Relaxed structures from a DFT study of these cases:
- a 2-atom W cluster on bare bixbyite In2O3(111)
- a single W adatom on bare bixbyite In2O3(111)
- a 3-atom W cluster on bare bixbyite In2O3(111)

They can include metastable forms and reference structures, such as a clean host or a free molecule. Learned potentials proposed many of the starting structures, and made any amorphous part.

A slab (In48O72W2), relaxed in rev-vdW-DF2 with the first 40 atoms held:
122
Lattice="14.3236 0 0 -7.1618 12.4046 0 0 0 26.4" pbc="T T F"
O -0.072 6.263 2
O 1.769 9.211 2
O -1.705 9.331 2
O 3.417 6.01 2.369
O -3.668 6.436 2.369
O 0.243 12.359 2.369
O 10.505 0.03 2.508
O 8.788 2.981 2.468
O 1.933 3.287 2.508
O 5.347 3.3 2.468
O 7.343 6.12 2.468
O 9.04 9.083 2.508
In -0.002 8.268 2.784
In 6.966 1.944 2.857
In 9.152 5.06 2.857
In 5.36 5.396 2.857
In -1.804 5.543 2.966
In 3.259 8.071 2.966
In -1.462 11.191 2.966
In 10.611 2.016 3.105
In 3.6 2.203 3.105
In 1.517 5.307 3.093
In 7.267 8.181 3.105
In -3.327 8.433 3.093
In 1.802 11.065 3.093
In 0.326 2.225 3.333
In -5.4 11.005 3.333
In 5.067 11.574 3.333
O 1.904 0.682 3.372
O 12.776 1.308 3.372
O 6.798 10.41 3.372
O 5.116 0.781 3.595
O 11.084 4.04 3.595
O 5.277 7.579 3.595
O -0.347 4.232 3.854
O 3.665 9.989 3.854
O -3.326 10.585 3.854
O 1.596 7.308 4.069
O -1.633 7.364 4.069
O 0.03 10.133 4.069
O 7.263 2.182 4.997
O 5.435 5.053 4.993
O 8.802 5.152 4.973
O 10.49 1.812 5.271
O 3.506 2.371 5.275
O 7.48 8.211 5.276
O 1.951 4.851 5.406
O -3.903 8.297 5.442
O 0.292 1.976 5.514
O -5.582 11.138 5.535
O 1.946 11.652 5.468
O 5.295 11.659 5.513
In 5.423 1.295 5.749
In 2.029 0.853 5.81
In 12.541 1.359 5.841
In 10.54 3.989 5.769
In 5.585 7.126 5.806
In 6.87 10.219 5.909
In 0.006 4.135 6.005
In 7.174 4.143 5.995
In -3.57 10.293 6.009
In 3.564 10.34 6.024
In 1.763 6.921 6.127
In 8.966 6.949 6.218
In -2.014 7.407 6.163
In 0.248 10.481 6.18
In 8.708 1.148 6.345
In 3.797 4.263 6.257
O -0.251 6.26 6.546
O -3.242 12.344 6.462
O -1.923 3.401 6.645
O 1.849 8.999 6.586
O 5.204 9.052 6.711
O -1.622 9.545 6.685
O 10.852 5.856 6.766
O 3.793 6.426 6.847
O 6.801 0.091 6.932
O 5.558 3.121 7.056
O 8.888 3.247 7.097
O 7.085 6.057 7.053
O 12.641 0.965 7.921
O 1.759 1.007 8.017
O 7.243 10.606 8.058
O 0.346 3.995 8.181
O 3.474 10.725 8.188
O 9.209 7.432 8.354
O 3.278 4.068 8.512
O -1.885 7.446 8.506
O -4.012 10.328 8.459
In 3.631 0.134 8.552
O 8.965 0.842 8.605
In -0.288 5.996 8.728
In 2.083 9.103 8.749
O 0.378 10.296 8.714
O 1.566 6.938 8.765
In -1.536 2.983 8.926
In 10.765 6.054 8.935
In -1.609 9.467 8.922
In 3.657 6.257 9.001
In 5.315 9.604 8.981
In 14.216 0.085 9.068
In 8.558 9.272 9.087
In 7.02 0.034 9.208
In 11.012 0.186 9.168
In 9.162 2.963 9.215
In 5.265 3.301 9.16
In 7.344 6.274 9.171
In 1.749 2.809 9.264
O -1.904 4.957 9.625
O 5.497 5.354 9.594
O 3.788 8.269 9.623
O 9.003 5.009 9.682
O 6.834 8.261 9.675
O 11.009 2.228 9.82
O 0.039 1.931 10.083
O 5.44 11.467 10.065
W -3.356 10.709 10.552
O 3.284 2.184 10.894
W 4.844 1.258 11.021
O -4.715 9.647 10.991
O -2.654 11.874 11.783
O 5.848 2.086 12.144

A slab (In48O72W3), relaxed in r2SCAN+rVV10 with the first 40 atoms held:
123
Lattice="14.3236 0 0 -7.1618 12.4046 0 0 0 26.4" pbc="T T F"
O -0.072 6.263 2
O 1.769 9.211 2
O -1.705 9.331 2
O 3.417 6.01 2.369
O -3.668 6.436 2.369
O 0.243 12.359 2.369
O 10.505 0.03 2.508
O 8.788 2.981 2.468
O 1.933 3.287 2.508
O 5.347 3.3 2.468
O 7.343 6.12 2.468
O 9.04 9.083 2.508
In -0.002 8.268 2.784
In 6.966 1.944 2.857
In 9.152 5.06 2.857
In 5.36 5.396 2.857
In -1.804 5.543 2.966
In 3.259 8.071 2.966
In -1.462 11.191 2.966
In 10.611 2.016 3.105
In 3.6 2.203 3.105
In 1.517 5.307 3.093
In 7.267 8.181 3.105
In -3.327 8.433 3.093
In 1.802 11.065 3.093
In 0.326 2.225 3.333
In -5.4 11.005 3.333
In 5.067 11.574 3.333
O 1.904 0.682 3.372
O 12.776 1.308 3.372
O 6.798 10.41 3.372
O 5.116 0.781 3.595
O 11.084 4.04 3.595
O 5.277 7.579 3.595
O -0.347 4.232 3.854
O 3.665 9.989 3.854
O -3.326 10.585 3.854
O 1.596 7.308 4.069
O -1.633 7.364 4.069
O 0.03 10.133 4.069
O 8.784 5.148 4.949
O 7.239 2.193 4.968
O 5.46 5.064 4.958
O 10.52 1.815 5.244
O 3.482 2.396 5.238
O 7.486 8.218 5.227
O 1.916 4.858 5.4
O -3.914 8.278 5.355
O 1.958 11.638 5.351
O 0.304 1.99 5.495
O -5.587 11.166 5.481
O 5.29 11.69 5.507
In 10.456 3.979 5.744
In 2.044 0.851 5.795
In 5.408 1.317 5.758
In 12.576 1.358 5.8
In 5.599 7.138 5.759
In 6.874 10.213 5.838
In 0.012 4.12 5.976
In 7.171 4.14 6.004
In -3.586 10.301 5.96
In 3.56 10.337 5.976
In 1.708 6.924 6.109
In -2.061 7.391 6.115
In 0.262 10.473 6.114
In 8.717 1.136 6.218
In 3.812 4.304 6.151
In 8.957 6.978 6.17
O -1.956 3.42 6.511
O -0.313 6.208 6.523
O 1.841 9.005 6.502
O -1.595 9.495 6.514
O -3.246 12.403 6.478
O 5.204 9.053 6.615
O 10.831 5.848 6.713
O 3.764 6.491 6.689
O 6.815 0.047 6.816
O 5.517 3.155 6.998
O 7.098 6.086 6.976
O 8.844 3.21 7.06
O 7.27 10.539 7.908
O 1.715 0.966 7.982
O 12.857 1.097 7.956
O -3.796 10.246 8.131
O 3.506 10.68 8.094
O 9.152 0.609 8.233
O 0.223 3.88 8.236
O 3.272 4.224 8.31
O 9.205 7.55 8.269
O -1.951 7.489 8.511
In 12.493 3.121 8.644
O 1.507 6.943 8.591
In 2.057 9.133 8.628
O 0.268 10.193 8.564
In -3.583 12.4 8.582
In -0.353 6.02 8.663
In -1.815 9.528 8.67
In 3.628 6.364 8.82
In 10.657 6.092 8.85
In 5.341 9.584 8.864
In 11.076 0.212 8.972
In 0.14 12.293 9.012
In 7.165 12.333 9.003
In 1.856 2.897 9.121
In 5.212 3.542 9.11
In 7.365 6.394 9.08
In 8.698 9.428 9.142
In 8.771 2.849 9.265
O 5.454 5.595 9.401
O 10.836 2.271 9.542
O -1.985 5.009 9.492
O 8.948 5.042 9.488
O 3.734 8.316 9.504
O 6.885 8.349 9.595
O 5.432 11.487 9.878
O -1.959 10.486 10.523
W 6.335 1.785 10.782
O 0.834 0.685 10.891
W -2.382 12.21 10.951
W 2.348 1.466 11.461
O 3.566 0.249 12.301
O 6.575 2.259 12.394
O 2.125 2.826 12.46

A slab (In48O72W3), relaxed in PBEsol with the first 40 atoms held:
123
Lattice="14.3236 0 0 -7.1618 12.4046 0 0 0 26.4" pbc="T T F"
O -0.072 6.263 2
O 1.769 9.211 2
O -1.705 9.331 2
O 3.417 6.01 2.369
O -3.668 6.436 2.369
O 0.243 12.359 2.369
O 10.505 0.03 2.508
O 8.788 2.981 2.468
O 1.933 3.287 2.508
O 5.347 3.3 2.468
O 7.343 6.12 2.468
O 9.04 9.083 2.508
In -0.002 8.268 2.784
In 6.966 1.944 2.857
In 9.152 5.06 2.857
In 5.36 5.396 2.857
In -1.804 5.543 2.966
In 3.259 8.071 2.966
In -1.462 11.191 2.966
In 10.611 2.016 3.105
In 3.6 2.203 3.105
In 1.517 5.307 3.093
In 7.267 8.181 3.105
In -3.327 8.433 3.093
In 1.802 11.065 3.093
In 0.326 2.225 3.333
In -5.4 11.005 3.333
In 5.067 11.574 3.333
O 1.904 0.682 3.372
O 12.776 1.308 3.372
O 6.798 10.41 3.372
O 5.116 0.781 3.595
O 11.084 4.04 3.595
O 5.277 7.579 3.595
O -0.347 4.232 3.854
O 3.665 9.989 3.854
O -3.326 10.585 3.854
O 1.596 7.308 4.069
O -1.633 7.364 4.069
O 0.03 10.133 4.069
O 7.237 2.189 4.984
O 5.459 5.066 4.974
O 8.78 5.135 4.959
O 7.484 8.212 5.237
O 10.515 1.818 5.252
O 3.493 2.388 5.252
O 1.92 4.861 5.42
O -3.91 8.284 5.386
O 1.957 11.636 5.373
O 0.304 1.994 5.504
O -5.58 11.161 5.496
O 5.285 11.688 5.513
In 10.456 3.972 5.749
In 2.046 0.853 5.805
In 5.408 1.314 5.768
In 12.574 1.363 5.796
In 5.598 7.136 5.767
In 6.866 10.217 5.817
In 0.014 4.123 5.988
In 7.165 4.133 6.025
In -3.582 10.309 5.973
In 3.56 10.337 5.99
In 1.717 6.928 6.116
In -2.057 7.39 6.127
In 0.259 10.476 6.123
In 8.716 1.136 6.246
In 3.813 4.301 6.179
In 8.959 6.955 6.161
O -1.952 3.423 6.531
O 1.839 9.009 6.529
O -3.244 12.395 6.521
O -0.303 6.216 6.555
O 5.217 9.058 6.646
O -1.61 9.509 6.559
O 10.834 5.841 6.727
O 3.767 6.49 6.722
O 6.817 0.047 6.843
O 5.51 3.156 7.03
O 7.098 6.087 7.003
O 8.845 3.21 7.087
O 7.272 10.564 7.917
O 1.718 0.967 8.009
O 12.834 1.101 7.962
O 3.511 10.685 8.124
O -3.826 10.255 8.218
O 9.142 0.632 8.286
O 0.228 3.876 8.278
O 9.212 7.502 8.273
O 3.279 4.231 8.367
O -1.96 7.482 8.547
In 3.599 0.036 8.63
O 1.518 6.956 8.648
O 0.269 10.192 8.612
In 12.494 3.127 8.667
In -0.34 6.021 8.698
In 2.064 9.133 8.66
In -1.804 9.52 8.715
In 10.671 6.052 8.869
In 3.635 6.374 8.856
In 5.347 9.593 8.894
In 11.076 0.217 9.003
In 8.686 9.386 8.983
In 0.122 12.292 9.041
In 7.153 12.373 9
In 5.211 3.549 9.15
In 7.371 6.382 9.111
In 1.861 2.894 9.174
In 8.786 2.836 9.3
O 5.462 5.609 9.475
O 10.854 2.268 9.607
O -1.967 5.005 9.554
O 8.956 5.038 9.551
O 3.754 8.327 9.556
O 6.952 8.385 9.658
O 5.452 11.496 9.912
O -1.966 10.508 10.561
W 6.363 1.807 10.808
O 0.893 0.585 10.919
W -2.351 12.241 10.991
W 2.372 1.423 11.494
O 3.626 0.272 12.37
O 6.605 2.272 12.426
O 2.092 2.806 12.457

A slab (In48O72W3), relaxed in rev-vdW-DF2 with the first 40 atoms held:
123
Lattice="14.3236 0 0 -7.1618 12.4046 0 0 0 26.4" pbc="T T F"
O -0.072 6.263 2
O 1.769 9.211 2
O -1.705 9.331 2
O 3.417 6.01 2.369
O -3.668 6.436 2.369
O 0.243 12.359 2.369
O 10.505 0.03 2.508
O 8.788 2.981 2.468
O 1.933 3.287 2.508
O 5.347 3.3 2.468
O 7.343 6.12 2.468
O 9.04 9.083 2.508
In -0.002 8.268 2.784
In 6.966 1.944 2.857
In 9.152 5.06 2.857
In 5.36 5.396 2.857
In -1.804 5.543 2.966
In 3.259 8.071 2.966
In -1.462 11.191 2.966
In 10.611 2.016 3.105
In 3.6 2.203 3.105
In 1.517 5.307 3.093
In 7.267 8.181 3.105
In -3.327 8.433 3.093
In 1.802 11.065 3.093
In 0.326 2.225 3.333
In -5.4 11.005 3.333
In 5.067 11.574 3.333
O 1.904 0.682 3.372
O 12.776 1.308 3.372
O 6.798 10.41 3.372
O 5.116 0.781 3.595
O 11.084 4.04 3.595
O 5.277 7.579 3.595
O -0.347 4.232 3.854
O 3.665 9.989 3.854
O -3.326 10.585 3.854
O 1.596 7.308 4.069
O -1.633 7.364 4.069
O 0.03 10.133 4.069
O 7.248 2.189 5.001
O 5.454 5.061 4.993
O 8.781 5.151 4.979
O 10.516 1.819 5.272
O 3.49 2.388 5.267
O 7.482 8.213 5.254
O 1.92 4.859 5.437
O -3.912 8.283 5.402
O 1.96 11.64 5.4
O 0.296 1.991 5.529
O -5.58 11.171 5.519
O 5.293 11.679 5.537
In 5.415 1.309 5.79
In 10.458 3.983 5.781
In 5.591 7.133 5.795
In 2.04 0.863 5.869
In 12.567 1.35 5.857
In 6.882 10.213 5.891
In 0.008 4.125 6.016
In -3.581 10.31 6.003
In 3.563 10.333 6.023
In 7.17 4.138 6.063
In 1.72 6.934 6.133
In -2.051 7.384 6.146
In 0.252 10.477 6.141
In 3.809 4.293 6.224
In 8.953 6.974 6.223
In 8.723 1.139 6.299
O -1.957 3.422 6.587
O -0.298 6.22 6.604
O 1.832 9.01 6.582
O -1.6 9.497 6.595
O -3.24 12.402 6.566
O 5.213 9.048 6.693
O 10.834 5.847 6.79
O 3.762 6.487 6.782
O 6.815 0.044 6.9
O 5.519 3.143 7.078
O 8.851 3.218 7.146
O 7.088 6.091 7.065
O 12.83 1.081 8.031
O 7.282 10.546 7.996
O 1.723 0.978 8.09
O 3.519 10.683 8.177
O 0.225 3.875 8.323
O 9.206 7.536 8.342
O -3.807 10.266 8.251
O 9.14 0.634 8.353
O 3.277 4.21 8.415
O -1.956 7.481 8.615
In 3.624 0.042 8.696
In 12.491 3.119 8.744
O 1.518 6.954 8.731
In 2.058 9.135 8.74
O 0.258 10.189 8.698
In -0.337 6.021 8.777
In -1.811 9.519 8.783
In 3.63 6.359 8.937
In 10.668 6.077 8.953
In 5.352 9.582 8.979
In 11.068 0.205 9.108
In 0.123 12.292 9.135
In 7.163 12.36 9.097
In 5.218 3.513 9.214
In 7.361 6.393 9.194
In 8.714 9.415 9.17
In 1.846 2.91 9.274
In 8.776 2.846 9.396
O -1.97 5.002 9.643
O 8.953 5.049 9.641
O 5.458 5.582 9.558
O 3.751 8.322 9.646
O 10.854 2.265 9.715
O 6.938 8.38 9.778
O 5.452 11.486 10.024
O -2.01 10.496 10.659
W 6.344 1.793 10.934
O 0.834 0.673 11.053
W -2.394 12.23 11.111
W 2.337 1.476 11.633
O 3.572 0.271 12.488
O 6.559 2.281 12.557
O 2.099 2.875 12.598
